Relaxed surfaces of LaPtAu2 (C2/c)

Miller indices refer to the conventional cell with roughly a = 5.4 Å, b = 13.9 Å, c = 5.4 Å, beta = 118.1°. A slab's termination, or an adsorbate's site, needn't be the most stable one. Unless it was free, the lattice is the bulk crystal's, which may come from another functional.

A (010) slab (8 Au, 4 La and 4 Pt atoms), relaxed in RPBE with the first 8 atoms held:
16
Lattice="5.4183 0 0 2.5706 4.7756 0 0 0 27.4365" pbc="T T F"
Au 4.876 0.41 6.62
Au 1.828 1.978 6.62
La 4.637 3.582 7.358
Pt 3.352 1.194 8.941
Pt 1.928 3.582 9.015
La 0.643 1.194 10.57
Au 3.282 2.823 11.363
Au 5.993 4.34 11.363
Au 2.007 0.446 13.549
Au 4.697 1.941 13.549
La 1.928 3.582 14.374
Pt 0.643 1.194 15.897
Pt 4.637 3.582 15.971
La 3.352 1.194 17.557
Au 6.162 2.797 18.288
Au 3.112 4.366 18.288

A (010) slab with O added as an adsorbate (24 Au, 12 La, 1 O and 12 Pt atoms), relaxed in RPBE with the first 24 atoms held:
49
Lattice="7.9889 4.7756 0 -8.266 4.7756 0 0 0 27.4365" pbc="T T F"
Au -0.542 0.41 6.62
Au 1.828 1.978 6.62
Au -3.39 5.186 6.62
Au 2.028 5.186 6.62
Au -1.02 6.753 6.62
Au 4.398 6.753 6.62
La -6.2 3.582 7.358
La -0.781 3.582 7.358
La 4.637 3.582 7.358
Pt -2.067 1.194 8.941
Pt -4.914 5.969 8.941
Pt 0.504 5.969 8.941
Pt -3.49 3.582 9.015
Pt 1.928 3.582 9.015
Pt -0.92 8.357 9.015
La 0.643 1.194 10.57
La -2.205 5.969 10.57
La 3.213 5.969 10.57
Au -2.137 2.823 11.363
Au 3.282 2.823 11.363
Au -4.844 4.34 11.363
Au 0.574 4.34 11.363
Au 5.993 4.34 11.363
Au 0.434 7.598 11.363
Au -0.688 2.004 13.512
Au -6.293 5.159 13.512
Au 4.594 5.262 13.546
Au -3.585 6.677 13.546
Au -0.845 5.203 13.553
Au 1.854 6.736 13.553
La 1.983 3.548 14.369
La -0.975 8.391 14.369
La -3.49 3.582 14.664
Pt 0.643 1.194 15.851
Pt 4.637 3.582 15.932
Pt 3.16 5.922 15.86
Pt -2.152 6.017 15.86
Pt -0.707 3.545 16.067
Pt 1.715 8.394 16.067
La 0.504 5.969 17.365
La -1.232 1.302 18.19
Au -4.53 2.693 18.207
Au -2.45 4.471 18.207
La -5.749 5.862 18.19
Au 3.673 4.589 18.343
Au -2.665 7.349 18.343
O 0.643 1.194 19.205
Au 1.871 5.797 20.052
Au -0.863 6.142 20.052

A (010) slab with O added as an adsorbate (24 Au, 12 La, 1 O and 12 Pt atoms), relaxed in RPBE with the first 24 atoms held:
49
Lattice="7.9889 4.7756 0 -8.266 4.7756 0 0 0 27.4365" pbc="T T F"
Au -0.542 0.41 6.62
Au 1.828 1.978 6.62
Au -3.39 5.186 6.62
Au 2.028 5.186 6.62
Au -1.02 6.753 6.62
Au 4.398 6.753 6.62
La -6.2 3.582 7.358
La -0.781 3.582 7.358
La 4.637 3.582 7.358
Pt -2.067 1.194 8.941
Pt -4.914 5.969 8.941
Pt 0.504 5.969 8.941
Pt -3.49 3.582 9.015
Pt 1.928 3.582 9.015
Pt -0.92 8.357 9.015
La 0.643 1.194 10.57
La -2.205 5.969 10.57
La 3.213 5.969 10.57
Au -2.137 2.823 11.363
Au 3.282 2.823 11.363
Au -4.844 4.34 11.363
Au 0.574 4.34 11.363
Au 5.993 4.34 11.363
Au 0.434 7.598 11.363
Au -0.379 2.441 13.483
Au -0.538 5.722 13.513
Au 4.937 5.733 13.532
Au -5.969 5.763 13.497
Au -3.235 7.197 13.481
Au 2.174 7.185 13.474
La -0.582 8.847 14.306
La -3.231 4.094 14.525
La 2.245 4.03 14.555
Pt -0.513 4.066 15.826
Pt 3.494 6.471 15.807
Pt 5.067 4.15 15.9
Pt -1.826 6.538 15.861
Pt 0.913 1.641 15.963
Pt -5.994 4.068 16.009
La -1.532 1.453 17.559
La 0.726 6.725 17.567
Au -2.078 4.839 18.089
Au 3.396 4.802 18.123
Au -4.13 2.983 18.205
Au 0.874 3.647 18.158
Au -2.053 7.935 18.276
La -5.167 6.105 18.464
Au -0.037 9.165 19.507
O -6.244 5.373 20.019

A (010) slab with O added as an adsorbate (24 Au, 12 La, 1 O and 12 Pt atoms), relaxed in RPBE with the first 24 atoms held:
49
Lattice="7.9889 4.7756 0 -8.266 4.7756 0 0 0 27.4365" pbc="T T F"
Au -0.542 0.41 6.62
Au 1.828 1.978 6.62
Au -3.39 5.186 6.62
Au 2.028 5.186 6.62
Au -1.02 6.753 6.62
Au 4.398 6.753 6.62
La -6.2 3.582 7.358
La -0.781 3.582 7.358
La 4.637 3.582 7.358
Pt -2.067 1.194 8.941
Pt -4.914 5.969 8.941
Pt 0.504 5.969 8.941
Pt -3.49 3.582 9.015
Pt 1.928 3.582 9.015
Pt -0.92 8.357 9.015
La 0.643 1.194 10.57
La -2.205 5.969 10.57
La 3.213 5.969 10.57
Au -2.137 2.823 11.363
Au 3.282 2.823 11.363
Au -4.844 4.34 11.363
Au 0.574 4.34 11.363
Au 5.993 4.34 11.363
Au 0.434 7.598 11.363
Au -0.418 2.451 13.523
Au -5.962 5.735 13.515
Au 4.915 5.771 13.528
Au -3.234 7.212 13.466
Au 2.184 7.215 13.506
Au -0.487 5.7 13.568
La -0.612 8.844 14.343
La 2.253 4.046 14.372
La -3.227 4.132 14.422
Pt 0.984 1.702 15.906
Pt -5.945 4.099 15.922
Pt -0.422 4.128 15.921
Pt 4.97 4.096 15.911
Pt 3.462 6.439 15.864
Pt -1.908 6.53 15.873
La -1.751 1.683 17.431
La 0.766 6.554 17.436
La -4.671 6.609 17.988
Au -4.35 3.328 18.228
Au -1.956 4.81 18.249
Au 3.411 5.082 18.209
Au -1.771 8.085 18.24
Au 0.806 3.41 18.261
Au -7.425 4.843 18.266
O 2.893 3.29 19.375

A (010) slab with O added as an adsorbate (24 Au, 12 La, 1 O and 12 Pt atoms), relaxed in RPBE with the first 24 atoms held:
49
Lattice="7.9889 4.7756 0 -8.266 4.7756 0 0 0 27.4365" pbc="T T F"
Au -0.542 0.41 6.62
Au 1.828 1.978 6.62
Au -3.39 5.186 6.62
Au 2.028 5.186 6.62
Au -1.02 6.753 6.62
Au 4.398 6.753 6.62
La -6.2 3.582 7.358
La -0.781 3.582 7.358
La 4.637 3.582 7.358
Pt -2.067 1.194 8.941
Pt -4.914 5.969 8.941
Pt 0.504 5.969 8.941
Pt -3.49 3.582 9.015
Pt 1.928 3.582 9.015
Pt -0.92 8.357 9.015
La 0.643 1.194 10.57
La -2.205 5.969 10.57
La 3.213 5.969 10.57
Au -2.137 2.823 11.363
Au 3.282 2.823 11.363
Au -4.844 4.34 11.363
Au 0.574 4.34 11.363
Au 5.993 4.34 11.363
Au 0.434 7.598 11.363
Au -0.415 2.501 13.505
Au -5.975 5.692 13.497
Au -0.572 5.698 13.507
Au 4.906 5.788 13.518
Au -3.261 7.188 13.482
Au 2.131 7.222 13.518
La -0.671 8.897 14.34
La 2.274 4.029 14.401
La -3.253 4.082 14.641
Pt 5.028 4.187 15.847
Pt 3.442 6.444 15.833
Pt -1.84 6.559 15.819
Pt 0.879 1.619 15.871
Pt -0.5 4.077 15.953
Pt -6.048 4.072 16.093
La 0.718 6.574 17.446
Au 1.804 3.665 17.508
La -1.199 1.804 17.991
Au -2.445 5.04 18.014
Au -4.227 3.021 18.239
Au -2.268 7.897 18.233
Au 3.966 5.052 18.372
La -5.948 5.661 18.8
O 0.432 1.601 19.408
Au 0.085 8.087 19.892

A (010) slab with CO added as an adsorbate (24 Au, 1 C, 12 La, 1 O and 12 Pt atoms), relaxed in RPBE with the first 24 atoms held:
50
Lattice="7.9889 4.7756 0 -8.266 4.7756 0 0 0 27.4365" pbc="T T F"
Au -0.542 0.41 6.62
Au 1.828 1.978 6.62
Au -3.39 5.186 6.62
Au 2.028 5.186 6.62
Au -1.02 6.753 6.62
Au 4.398 6.753 6.62
La -6.2 3.582 7.358
La -0.781 3.582 7.358
La 4.637 3.582 7.358
Pt -2.067 1.194 8.941
Pt -4.914 5.969 8.941
Pt 0.504 5.969 8.941
Pt -3.49 3.582 9.015
Pt 1.928 3.582 9.015
Pt -0.92 8.357 9.015
La 0.643 1.194 10.57
La -2.205 5.969 10.57
La 3.213 5.969 10.57
Au -2.137 2.823 11.363
Au 3.282 2.823 11.363
Au -4.844 4.34 11.363
Au 0.574 4.34 11.363
Au 5.993 4.34 11.363
Au 0.434 7.598 11.363
Au -0.413 2.442 13.506
Au -5.928 5.707 13.541
Au 4.878 5.724 13.533
Au -3.241 7.194 13.508
Au 2.166 7.195 13.517
Au -0.504 5.732 13.556
La 2.243 4.048 14.348
La -3.183 4.058 14.336
La -0.629 8.848 14.355
Pt 0.95 1.708 15.881
Pt -5.848 4.12 15.94
Pt -0.519 4.061 15.943
Pt 4.945 4.092 15.921
Pt -1.942 6.45 15.919
Pt 3.575 6.511 15.923
La -1.739 1.658 17.542
La -4.637 6.51 17.536
La 0.813 6.471 17.488
Au -4.48 3.296 18.259
Au 1.019 3.336 18.269
Au -7.393 4.827 18.277
Au 3.438 4.823 18.29
Au -1.895 4.882 18.267
Au -1.82 8.112 18.275
C -3.186 4.066 19.771
O -3.173 4.053 20.953

A (010) slab with CO added as an adsorbate (24 Au, 1 C, 12 La, 1 O and 12 Pt atoms), relaxed in RPBE with the first 24 atoms held:
50
Lattice="7.9889 4.7756 0 -8.266 4.7756 0 0 0 27.4365" pbc="T T F"
Au -0.542 0.41 6.62
Au 1.828 1.978 6.62
Au -3.39 5.186 6.62
Au 2.028 5.186 6.62
Au -1.02 6.753 6.62
Au 4.398 6.753 6.62
La -6.2 3.582 7.358
La -0.781 3.582 7.358
La 4.637 3.582 7.358
Pt -2.067 1.194 8.941
Pt -4.914 5.969 8.941
Pt 0.504 5.969 8.941
Pt -3.49 3.582 9.015
Pt 1.928 3.582 9.015
Pt -0.92 8.357 9.015
La 0.643 1.194 10.57
La -2.205 5.969 10.57
La 3.213 5.969 10.57
Au -2.137 2.823 11.363
Au 3.282 2.823 11.363
Au -4.844 4.34 11.363
Au 0.574 4.34 11.363
Au 5.993 4.34 11.363
Au 0.434 7.598 11.363
Au -0.381 2.455 13.495
Au -5.91 5.743 13.54
Au -0.495 5.745 13.537
Au 4.915 5.741 13.536
Au -3.231 7.232 13.499
Au 2.187 7.233 13.5
La -3.167 4.077 14.378
La 2.248 4.082 14.369
La -0.601 8.863 14.376
Pt 0.975 1.735 15.894
Pt -5.871 4.12 15.92
Pt -0.444 4.122 15.933
Pt 4.952 4.113 15.936
Pt -1.876 6.504 15.882
Pt 3.536 6.498 15.897
La -4.598 6.507 17.524
La 0.834 6.485 17.522
La -1.747 1.718 17.59
Au -4.391 3.372 18.256
Au 1.052 3.351 18.268
Au -7.364 4.843 18.274
Au -1.977 4.889 18.271
Au 3.448 4.865 18.293
Au -1.79 8.105 18.255
C -1.88 1.654 20.382
O -1.932 1.631 21.524

A (010) slab (24 Au, 12 La and 12 Pt atoms), relaxed in RPBE with the first 24 atoms held:
48
Lattice="7.9889 4.7756 0 -8.266 4.7756 0 0 0 27.4365" pbc="T T F"
Au -0.542 0.41 6.62
Au 1.828 1.978 6.62
Au -3.39 5.186 6.62
Au 2.028 5.186 6.62
Au -1.02 6.753 6.62
Au 4.398 6.753 6.62
La -6.2 3.582 7.358
La -0.781 3.582 7.358
La 4.637 3.582 7.358
Pt -2.067 1.194 8.941
Pt -4.914 5.969 8.941
Pt 0.504 5.969 8.941
Pt -3.49 3.582 9.015
Pt 1.928 3.582 9.015
Pt -0.92 8.357 9.015
La 0.643 1.194 10.57
La -2.205 5.969 10.57
La 3.213 5.969 10.57
Au -2.137 2.823 11.363
Au 3.282 2.823 11.363
Au -4.844 4.34 11.363
Au 0.574 4.34 11.363
Au 5.993 4.34 11.363
Au 0.434 7.598 11.363
Au -0.391 2.453 13.5
Au -5.92 5.736 13.537
Au -0.501 5.738 13.537
Au 4.912 5.739 13.534
Au -3.234 7.223 13.497
Au 2.182 7.228 13.499
La -3.174 4.076 14.382
La 2.243 4.077 14.373
La -0.605 8.854 14.372
Pt 0.965 1.723 15.889
Pt -5.882 4.112 15.932
Pt -0.458 4.113 15.933
Pt 4.957 4.113 15.932
Pt -1.881 6.5 15.889
Pt 3.533 6.497 15.89
La -1.746 1.713 17.535
La -4.598 6.497 17.535
La 0.823 6.492 17.534
Au -4.369 3.345 18.256
Au 1.045 3.342 18.269
Au -7.39 4.866 18.287
Au -1.977 4.866 18.276
Au 3.446 4.866 18.288
Au -1.803 8.118 18.268

A (010) slab with H added as an adsorbate (24 Au, 1 H, 12 La and 12 Pt atoms), relaxed in RPBE with the first 24 atoms held:
49
Lattice="7.9889 4.7756 0 -8.266 4.7756 0 0 0 27.4365" pbc="T T F"
Au -0.542 0.41 6.62
Au 1.828 1.978 6.62
Au -3.39 5.186 6.62
Au 2.028 5.186 6.62
Au -1.02 6.753 6.62
Au 4.398 6.753 6.62
La -6.2 3.582 7.358
La -0.781 3.582 7.358
La 4.637 3.582 7.358
Pt -2.067 1.194 8.941
Pt -4.914 5.969 8.941
Pt 0.504 5.969 8.941
Pt -3.49 3.582 9.015
Pt 1.928 3.582 9.015
Pt -0.92 8.357 9.015
La 0.643 1.194 10.57
La -2.205 5.969 10.57
La 3.213 5.969 10.57
Au -2.137 2.823 11.363
Au 3.282 2.823 11.363
Au -4.844 4.34 11.363
Au 0.574 4.34 11.363
Au 5.993 4.34 11.363
Au 0.434 7.598 11.363
Au -0.393 2.456 13.498
Au -5.924 5.713 13.536
Au 4.886 5.731 13.528
Au -3.224 7.207 13.497
Au 2.176 7.212 13.514
Au -0.483 5.74 13.56
La -3.168 4.066 14.342
La 2.255 4.05 14.36
La -0.616 8.864 14.365
Pt 0.963 1.716 15.876
Pt -5.842 4.127 15.947
Pt 4.959 4.102 15.912
Pt -1.918 6.468 15.908
Pt 3.58 6.515 15.912
Pt -0.496 4.077 15.951
La -1.74 1.698 17.546
La -4.61 6.489 17.536
La 0.828 6.482 17.49
Au -4.403 3.314 18.251
Au 1.039 3.341 18.267
Au -7.389 4.844 18.275
Au 3.452 4.836 18.277
Au -1.938 4.889 18.263
Au -1.807 8.115 18.264
H -3.174 4.09 19.35

A (010) slab with H added as an adsorbate (24 Au, 1 H, 12 La and 12 Pt atoms), relaxed in RPBE with the first 24 atoms held:
49
Lattice="7.9889 4.7756 0 -8.266 4.7756 0 0 0 27.4365" pbc="T T F"
Au -0.542 0.41 6.62
Au 1.828 1.978 6.62
Au -3.39 5.186 6.62
Au 2.028 5.186 6.62
Au -1.02 6.753 6.62
Au 4.398 6.753 6.62
La -6.2 3.582 7.358
La -0.781 3.582 7.358
La 4.637 3.582 7.358
Pt -2.067 1.194 8.941
Pt -4.914 5.969 8.941
Pt 0.504 5.969 8.941
Pt -3.49 3.582 9.015
Pt 1.928 3.582 9.015
Pt -0.92 8.357 9.015
La 0.643 1.194 10.57
La -2.205 5.969 10.57
La 3.213 5.969 10.57
Au -2.137 2.823 11.363
Au 3.282 2.823 11.363
Au -4.844 4.34 11.363
Au 0.574 4.34 11.363
Au 5.993 4.34 11.363
Au 0.434 7.598 11.363
Au -1.06 1.446 13.54
Au -6.577 4.742 13.49
Au -1.156 4.756 13.512
Au 4.237 4.804 13.49
Au -3.861 6.201 13.512
Au 1.548 6.226 13.544
La -3.794 3.134 14.391
La 1.621 3.106 14.355
La -1.209 7.891 14.374
Pt 4.335 3.082 15.833
Pt 0.338 0.697 15.877
Pt -1.13 3.069 15.92
Pt 2.783 5.389 15.94
Pt -2.485 5.518 15.925
Pt 1.496 7.865 15.927
La 5.619 5.484 17.49
La -5.212 5.511 17.553
La 0.176 5.482 17.568
Au 0.447 2.386 18.233
Au -0.116 8.568 18.183
Au -2.604 3.86 18.262
Au 2.981 3.862 18.274
Au 3.001 7.119 18.272
Au -2.537 7.114 18.426
H 3.97 2.78 19.273

A (010) slab with S added as an adsorbate (24 Au, 12 La, 12 Pt and 1 S atoms), relaxed in RPBE with the first 24 atoms held:
49
Lattice="7.9889 4.7756 0 -8.266 4.7756 0 0 0 27.4365" pbc="T T F"
Au -0.542 0.41 6.62
Au 1.828 1.978 6.62
Au -3.39 5.186 6.62
Au 2.028 5.186 6.62
Au -1.02 6.753 6.62
Au 4.398 6.753 6.62
La -6.2 3.582 7.358
La -0.781 3.582 7.358
La 4.637 3.582 7.358
Pt -2.067 1.194 8.941
Pt -4.914 5.969 8.941
Pt 0.504 5.969 8.941
Pt -3.49 3.582 9.015
Pt 1.928 3.582 9.015
Pt -0.92 8.357 9.015
La 0.643 1.194 10.57
La -2.205 5.969 10.57
La 3.213 5.969 10.57
Au -2.137 2.823 11.363
Au 3.282 2.823 11.363
Au -4.844 4.34 11.363
Au 0.574 4.34 11.363
Au 5.993 4.34 11.363
Au 0.434 7.598 11.363
Au -0.425 2.434 13.53
Au -5.979 5.725 13.514
Au 4.929 5.766 13.549
Au -3.259 7.225 13.485
Au 2.186 7.198 13.507
Au -0.476 5.685 13.565
La -0.604 8.815 14.346
La 2.253 4.044 14.352
La -3.236 4.129 14.404
Pt 1.018 1.724 15.915
Pt -5.924 4.098 15.909
Pt -0.418 4.133 15.94
Pt 4.909 4.051 15.947
Pt 3.456 6.431 15.885
Pt -1.906 6.509 15.855
La -1.75 1.675 17.423
La 0.784 6.512 17.491
La -4.662 6.572 17.819
Au -4.374 3.358 18.222
Au 0.84 3.378 18.247
Au -1.997 4.848 18.235
Au -1.779 8.069 18.246
Au -7.409 4.802 18.258
Au 3.469 5.077 18.257
S 2.621 3.52 19.898

A (010) slab with S added as an adsorbate (24 Au, 12 La, 12 Pt and 1 S atoms), relaxed in RPBE with the first 24 atoms held:
49
Lattice="7.9889 4.7756 0 -8.266 4.7756 0 0 0 27.4365" pbc="T T F"
Au -0.542 0.41 6.62
Au 1.828 1.978 6.62
Au -3.39 5.186 6.62
Au 2.028 5.186 6.62
Au -1.02 6.753 6.62
Au 4.398 6.753 6.62
La -6.2 3.582 7.358
La -0.781 3.582 7.358
La 4.637 3.582 7.358
Pt -2.067 1.194 8.941
Pt -4.914 5.969 8.941
Pt 0.504 5.969 8.941
Pt -3.49 3.582 9.015
Pt 1.928 3.582 9.015
Pt -0.92 8.357 9.015
La 0.643 1.194 10.57
La -2.205 5.969 10.57
La 3.213 5.969 10.57
Au -2.137 2.823 11.363
Au 3.282 2.823 11.363
Au -4.844 4.34 11.363
Au 0.574 4.34 11.363
Au 5.993 4.34 11.363
Au 0.434 7.598 11.363
Au 4.522 5.232 13.523
Au -3.513 6.707 13.523
Au -0.738 1.976 13.551
Au -6.243 5.187 13.551
Au -0.815 5.267 13.569
Au 1.824 6.671 13.569
La 1.979 3.511 14.395
La -3.49 3.582 14.361
La -0.97 8.428 14.395
Pt 0.643 1.194 15.873
Pt 4.637 3.582 15.942
Pt -2.283 5.942 15.912
Pt 3.291 5.997 15.912
Pt -0.84 3.511 15.965
Pt -6.141 3.652 15.965
La 0.504 5.969 17.401
La -2.104 1.269 17.778
La -4.877 5.895 17.778
Au -2.134 4.463 18.222
Au 3.142 7.476 18.222
Au 0.773 2.778 18.258
Au 3.135 4.286 18.269
Au -2.127 7.653 18.269
Au 0.235 9.161 18.258
S -3.49 3.582 19.976

A (010) slab with O2H added as an adsorbate (24 Au, 1 H, 12 La, 2 O and 12 Pt atoms), relaxed in RPBE with the first 24 atoms held:
51
Lattice="7.9889 4.7756 0 -8.266 4.7756 0 0 0 27.4365" pbc="T T F"
Au -0.542 0.41 6.62
Au 1.828 1.978 6.62
Au -3.39 5.186 6.62
Au 2.028 5.186 6.62
Au -1.02 6.753 6.62
Au 4.398 6.753 6.62
La -6.2 3.582 7.358
La -0.781 3.582 7.358
La 4.637 3.582 7.358
Pt -2.067 1.194 8.941
Pt -4.914 5.969 8.941
Pt 0.504 5.969 8.941
Pt -3.49 3.582 9.015
Pt 1.928 3.582 9.015
Pt -0.92 8.357 9.015
La 0.643 1.194 10.57
La -2.205 5.969 10.57
La 3.213 5.969 10.57
Au -2.137 2.823 11.363
Au 3.282 2.823 11.363
Au -4.844 4.34 11.363
Au 0.574 4.34 11.363
Au 5.993 4.34 11.363
Au 0.434 7.598 11.363
Au -1.051 1.402 13.525
Au -6.601 4.714 13.49
Au -1.181 4.713 13.49
Au 4.261 4.699 13.497
Au -3.875 6.2 13.511
Au 1.499 6.199 13.529
La 1.644 3.041 14.421
La -3.835 3.113 14.433
La -1.216 7.855 14.38
Pt -1.098 3.032 15.838
Pt 2.889 5.437 15.826
Pt 0.339 0.634 15.917
Pt 4.371 3.05 15.927
Pt -2.503 5.463 15.884
Pt 1.45 7.815 15.969
La 5.626 5.37 17.432
La 0.157 5.472 17.45
Au 0.301 2.417 18.225
Au -2.557 3.722 18.173
Au 2.761 3.84 18.178
Au 3.079 6.907 18.237
Au -0.146 8.528 18.225
La -5.325 5.365 18.29
Au -2.478 6.998 18.264
O -5.91 4.851 20.378
O -4.601 5.479 20.709
H -4.067 4.699 20.963

A (22-1) slab (20 Au, 10 La and 10 Pt atoms), relaxed in r2SCAN+rVV10:
40
Lattice="7.3345 0 0 -0.1004 9.3792 0 0 0 26.7946" pbc="T T F"
Pt 2.345 5.785 8.109
Au 7.021 0.466 8.262
Au 7.228 6.889 8.27
La 4.007 1.236 8.501
La 0.471 3.735 8.594
Au 4.476 4.279 8.629
Au 4.687 7.525 8.733
Pt 2.038 8.339 9.067
Pt 1.551 1.394 10.18
Au 6.189 2.058 10.701
Au 6.076 5.298 10.689
La 2.894 6.025 10.886
La 6.844 8.398 10.992
Au 3.685 2.98 11.216
Au 3.595 9.112 11.172
Pt 0.997 3.689 11.552
Pt 0.438 6.061 12.797
Au 5.139 6.821 13.132
Au 5.207 0.659 13.189
La 2.009 1.415 13.346
La 5.876 3.752 13.448
Au 2.677 4.508 13.606
Au 2.645 7.725 13.662
Pt 0.011 8.485 13.997
Pt 6.888 1.478 15.243
Au 4.199 2.187 15.579
Au 4.189 5.434 15.623
La 0.94 6.149 15.803
La 4.89 8.522 15.909
Au 1.696 3.11 16.093
Au 1.708 9.249 16.105
Pt 6.333 3.773 16.615
Pt 5.746 6.207 17.728
Au 3.097 7.021 18.062
Au 3.408 0.888 18.166
La 0.079 1.432 18.201
La 3.877 3.931 18.293
Au 0.863 4.701 18.532
Au 0.556 7.658 18.525
Pt 5.439 8.761 18.685

A (150) slab (20 Au, 10 La and 10 Pt atoms), relaxed in r2SCAN+rVV10:
40
Lattice="5.3211 0 0 -0.963 13.5517 0 0 0 29.4866" pbc="T T F"
Au 2.614 8.916 8.298
La 4.447 11.131 9.309
Pt 0.036 8.457 9.538
Au 1.718 13.038 9.583
Au 0.191 0.537 10.157
Pt 1.684 10.412 10.599
Au 0.074 5.91 10.834
La 2.77 7.518 10.879
La 2.812 1.774 11.575
Au 0.14 3.422 11.784
Pt 3.116 12.377 11.87
Au 0.165 8.55 12.248
Au 2.978 4.805 12.455
Pt 0.107 0.947 12.958
Au 3.054 9.895 13.089
La 0.45 11.647 13.117
La 0.333 5.734 13.993
Pt 1.696 2.882 14.125
Au 3.011 7.404 14.126
Au 3.147 12.539 14.604
Au 0.541 8.851 14.883
Au 1.641 0.434 15.361
Pt 2.956 4.957 15.361
La 4.319 2.105 15.493
La 3.239 9.743 16.37
Au 0.635 11.495 16.397
Pt 4.545 6.891 16.528
Au 1.674 3.033 17.032
Au 3.524 12.84 17.239
Pt 0.573 9.013 17.617
Au 4.512 4.416 17.702
La 1.84 6.064 17.912
La 1.882 0.321 18.608
Au 4.578 1.928 18.653
Pt 2.005 10.978 18.888
Au 4.461 7.302 19.33
Au 1.971 8.352 19.904
Pt 3.653 12.933 19.948
La 4.563 10.259 20.177
Au 1.075 12.474 21.189

A (131) slab (20 Au, 10 La and 10 Pt atoms), relaxed in r2SCAN+rVV10:
40
Lattice="8.2906 0 0 -2.5198 8.7716 0 0 0 25.7302" pbc="T T F"
La -0.476 5.914 7.978
Au 0.914 3.076 8.115
Au 4.638 1.253 8.185
Pt 6.47 3.291 8.217
Au 2.344 7.308 8.201
Pt 5.282 7.234 8.326
Au 1.96 0.295 8.394
La 3.879 4.572 8.431
La 7.604 0.995 9.903
Au 1.554 5.533 10.42
Au 2.262 2.61 10.468
Pt 5.076 2.784 10.52
Pt 3.916 6.921 10.628
Au -1.532 7.133 10.63
Au -0.765 4.144 10.668
La 1.306 8.647 10.923
La 5.147 5.027 12.541
Au 1.344 0.834 12.62
Au 6.624 2.148 12.695
Pt 3.744 2.302 12.826
Pt 2.512 6.65 12.904
Au -0.368 6.805 13.035
Au 4.913 8.118 13.11
La 1.11 3.925 13.189
La 4.95 0.305 14.807
Au -0.502 1.819 15.101
Pt 2.34 2.032 15.103
Au -1.269 4.809 15.062
Pt 1.18 6.168 15.21
Au 4.703 3.419 15.31
Au 3.995 6.342 15.262
La -1.348 7.958 15.827
La 2.377 4.38 17.299
Au 4.296 8.657 17.336
Pt 0.974 1.718 17.405
Au 3.912 1.644 17.529
Pt -0.214 5.662 17.513
Au 1.618 7.699 17.545
Au 5.343 5.876 17.615
La 6.732 3.038 17.752

A (120) slab (24 Au, 12 La and 12 Pt atoms), relaxed in r2SCAN+rVV10 with the first 20 atoms held:
48
Lattice="5.3211 0 0 0.2938 16.5703 0 0 0 28.5192" pbc="T T F"
Pt 4.285 2.487 12.315
Au 4.303 5.26 12.256
Pt 4.432 10.733 12.342
Au 4.414 7.959 12.402
Au 2.899 0.067 12.975
La 1.771 9.454 13.217
La 3.175 13.373 13.371
Au 1.753 6.19 13.613
Pt 0.514 12.094 14.246
Au 0.532 14.868 14.187
Au 0.349 0.996 14.333
Pt 0.367 3.77 14.273
Au 4.449 9.674 14.906
La 3.028 2.491 15.148
La 4.432 6.409 15.302
Au 3.304 15.797 15.544
Au 1.789 7.904 16.118
Pt 1.771 5.13 16.177
Pt 1.918 13.377 16.204
Au 1.9 10.603 16.264
Au 3.879 8.972 7.753
Pt 1.214 8.256 8.635
Au 1.354 4.888 8.802
La 4.098 6.582 9.413
Au 4.217 3.392 9.598
La 0.354 10.72 9.571
Pt 2.903 9.456 10.437
Pt 2.903 1.072 10.472
Au 2.974 12.209 10.486
Au 3.086 14.875 10.536
Au 1.494 7.037 11.056
La 0.491 16.422 11.221
La 1.61 3.697 11.482
Au 0.475 13.283 11.581
Au 0.407 2.58 16.939
La 4.592 12.167 17.037
La 0.684 16.012 17.299
Au 4.709 8.827 17.463
Au 3.117 0.989 17.983
Au 3.229 3.655 18.033
Pt 3.3 14.792 18.047
Pt 3.3 6.407 18.082
La 0.528 5.143 18.948
Au 1.986 12.472 18.921
La 2.105 9.282 19.106
Au 4.849 10.976 19.717
Pt 4.989 7.608 19.885
Au 2.324 6.892 20.766

A (13-1) slab (16 Au, 8 La and 8 Pt atoms), relaxed in r2SCAN+rVV10:
32
Lattice="5.4578 0 0 -1.3769 9.6741 0 0 0 27.5524" pbc="T T F"
Au 3.527 1.199 7.923
Au 1.879 4.224 8.218
La -0.821 9.127 8.393
Pt 0.58 6.475 9.027
Pt 3.286 6.462 8.982
La 4.614 3.747 9.488
Au 1.771 1.976 9.898
Au 1.842 8.773 9.96
Au 4.836 0.955 11.113
Au -0.746 7.672 11.099
La 1.957 5.997 11.59
Pt 3.356 3.167 12.131
Pt 0.638 3.203 12.171
La 2.057 0.443 12.703
Au 4.641 5.481 13.206
Au 3.369 8.472 13.278
Au 2.105 4.396 14.274
Au 0.833 7.387 14.347
La 4.794 2.751 14.849
Pt 3.495 0.027 15.422
Pt -0.622 9.665 15.381
La 3.517 6.871 15.962
Au 2.015 2.239 16.439
Au 0.762 5.196 16.453
Au 3.633 4.095 17.593
Au 5.081 1.218 17.654
La 0.86 9.121 18.064
Pt -0.563 6.393 18.525
Pt 2.188 6.406 18.571
La 0.837 3.741 19.159
Au 3.595 8.644 19.334
Au 3.324 1.995 19.63

A (17-1) slab (24 Au, 12 La and 12 Pt atoms), relaxed in r2SCAN+rVV10:
48
Lattice="5.4578 0 0 -1.3935 17.3728 0 0 0 25.9431" pbc="T T F"
Au 4.637 3.338 7.873
La 1.907 4.839 7.994
Pt 0.426 7.318 8.532
Pt 3.235 7.302 8.548
Au 1.954 1.327 8.708
Au 1.599 13.183 8.762
La 1.722 10.051 8.97
Au -0.893 12.085 9.122
Au 0.611 16.006 9.53
La 4.705 0.342 9.706
Au 4.429 9.247 10.245
Au 3.448 14.551 10.219
Pt 0.565 3.138 10.275
Pt 3.291 3.171 10.296
La 4.611 5.942 10.768
Au 1.928 7.68 10.932
Au 3.254 11.64 11.472
La 0.629 13.411 11.598
Au 1.842 4.91 12.024
Pt 1.992 16.191 12
Au 0.796 10.172 12.137
Pt -0.733 16.218 12.061
La 1.989 1.625 12.512
Au 4.774 3.389 12.674
Au 0.684 7.372 13.269
La 3.468 9.137 13.431
Au 4.662 0.589 13.807
Au 3.616 5.852 13.919
Pt -0.661 11.916 13.882
Pt 2.072 11.943 13.943
La 3.435 14.723 14.345
Au 0.811 16.494 14.471
Au 3.53 3.081 15.011
La 0.847 4.819 15.175
Pt 2.167 7.59 15.647
Au 1.028 1.514 15.698
Pt -0.565 7.623 15.668
Au 0.617 13.583 15.724
La 0.753 10.419 16.237
Au 3.453 12.128 16.413
Au -0.501 16.049 16.822
La 3.736 0.71 16.973
Au 3.504 9.435 17.235
Au 2.465 14.951 17.181
Pt 5.032 3.444 17.411
Pt 2.223 3.459 17.395
La 3.55 5.922 17.949
Au 0.82 7.424 18.07
